Relaxed structures: Pnma SrGd2O4(001) on P42/nmc ZrO2(100)

1 cell of SrGd2O4(001) on 2 of ZrO2(100), with [010] along [010]; the film is strained by +4.2% and +3.5% in the plane and −1.8% along its normal. The learned potential PET-MAD placed the film on the substrate, for up to three pairs of terminations. DFT then relaxed up to 6 Å on each side of the interface, with the rest of the substrate held and the rest of the film rigid, and the same atoms of each slab alone.

The strained slab of Pnma SrGd2O4(001) alone (16 Gd, 32 O and 8 Sr atoms), relaxed in r2SCAN+rVV10:
56
Lattice="3.5958 0 0 0 10.4024 0 0 0 35.84" pbc="T T F"
O 1.79 1.925 6.865
O 3.588 5.124 7.617
Sr 1.79 10.088 7.613
Gd 3.588 2.832 7.785
Gd 1.79 6.393 7.883
O 3.588 8.11 7.991
O 3.588 0.718 8.994
O 1.79 3.374 9.493
O 1.79 6.627 10.006
Gd 3.588 8.21 10.391
Gd 1.79 1.373 10.512
Sr 3.588 4.747 10.757
O 1.791 9.491 11.138
O 3.588 1.812 11.734
O 3.589 7.2 12.401
O 1.79 4.397 12.853
Sr 3.589 9.983 13.196
Gd 3.588 2.973 13.621
Gd 1.792 6.622 13.62
O 1.791 1.498 14.011
O 1.792 8.659 14.672
O 3.587 6.168 15.229
O 3.587 2.926 15.889
Gd 1.791 1.451 16.28
Gd 3.588 8.204 16.279
Sr 1.79 4.846 16.704
O 3.589 0.026 17.045
O 1.791 7.625 17.498
O 1.79 2.427 18.282
O 3.59 5.228 18.742
Sr 1.792 10.044 19.078
Gd 3.588 3.003 19.502
Gd 1.792 6.653 19.503
O 3.589 8.128 19.895
O 3.587 0.965 20.552
O 1.793 3.457 21.11
O 1.793 6.7 21.77
Gd 1.792 1.421 22.161
Gd 3.589 8.175 22.162
Sr 3.591 4.779 22.587
O 1.79 9.599 22.928
O 3.589 2.002 23.379
O 3.589 7.2 24.166
O 1.788 4.332 24.629
Sr 3.589 9.896 25.051
Gd 1.791 6.613 25.302
Gd 3.585 3 25.369
O 1.79 1.475 25.746
O 1.791 8.58 26.313
O 3.586 5.961 26.791
O 3.585 2.912 27.738
Gd 1.79 1.193 27.837
Gd 3.586 8.043 28.005
O 3.589 10.35 28.094
Sr 1.788 4.904 28.159
O 1.79 7.164 28.903
